Relaxed crystal structures

Eu3Ga8 (Immm), relaxed in r2SCAN:
{"group": "Immm", "cell": {"a": 4.278, "b": 4.43, "c": 25.46}, "sites": [["Eu", "2a", 0, 0, 0], ["Eu", "4j", 0.5, 0, 0.1476], ["Ga", "4i", 0, 0, 0.2488], ["Ga", "4i", 0, 0, 0.4515], ["Ga", "4j", 0.5, 0, 0.3076], ["Ga", "4j", 0.5, 0, 0.4049]]}

EuMgGa (Pnma), relaxed in r2SCAN:
{"group": "Pnma", "cell": {"a": 7.779, "b": 4.636, "c": 8.417}, "sites": [["Eu", "4c", 0.0144, 0.25, 0.6804], ["Mg", "4c", 0.1466, 0.25, 0.0622], ["Ga", "4c", 0.2813, 0.25, 0.3825]]}

Sr2EuGa6 (P6/mmm), relaxed in r2SCAN:
{"group": "P6/mmm", "cell": {"a": 7.44, "c": 4.71}, "sites": [["Eu", "1a", 0, 0, 0], ["Sr", "2c", "1/3", "2/3", 0], ["Ga", "6k", 0.3318, 0, 0.5]]}

Eu2Ga3Si (P6/mmm), relaxed in r2SCAN:
{"group": "P6/mmm", "cell": {"a": 8.405, "c": 4.507}, "sites": [["Eu", "1a", 0, 0, 0], ["Eu", "3f", 0.5, 0, 0], ["Si", "2d", "1/3", "2/3", 0.5], ["Ga", "6m", 0.168, 0.336, 0.5]]}

Eu3Ga4Si2 (P-62m), relaxed in r2SCAN:
{"group": "P-62m", "cell": {"a": 7.244, "c": 4.492}, "sites": [["Eu", "3f", 0.6623, 0, 0], ["Ga", "1b", 0, 0, 0.5], ["Ga", "3g", 0.3352, 0, 0.5], ["Si", "2d", "1/3", "2/3", 0.5]]}

Eu2Ga3Ge (P6/mmm), relaxed in r2SCAN:
{"group": "P6/mmm", "cell": {"a": 8.475, "c": 4.518}, "sites": [["Eu", "1a", 0, 0, 0], ["Eu", "3f", 0.5, 0, 0], ["Ge", "2d", "1/3", "2/3", 0.5], ["Ga", "6m", 0.166, 0.332, 0.5]]}
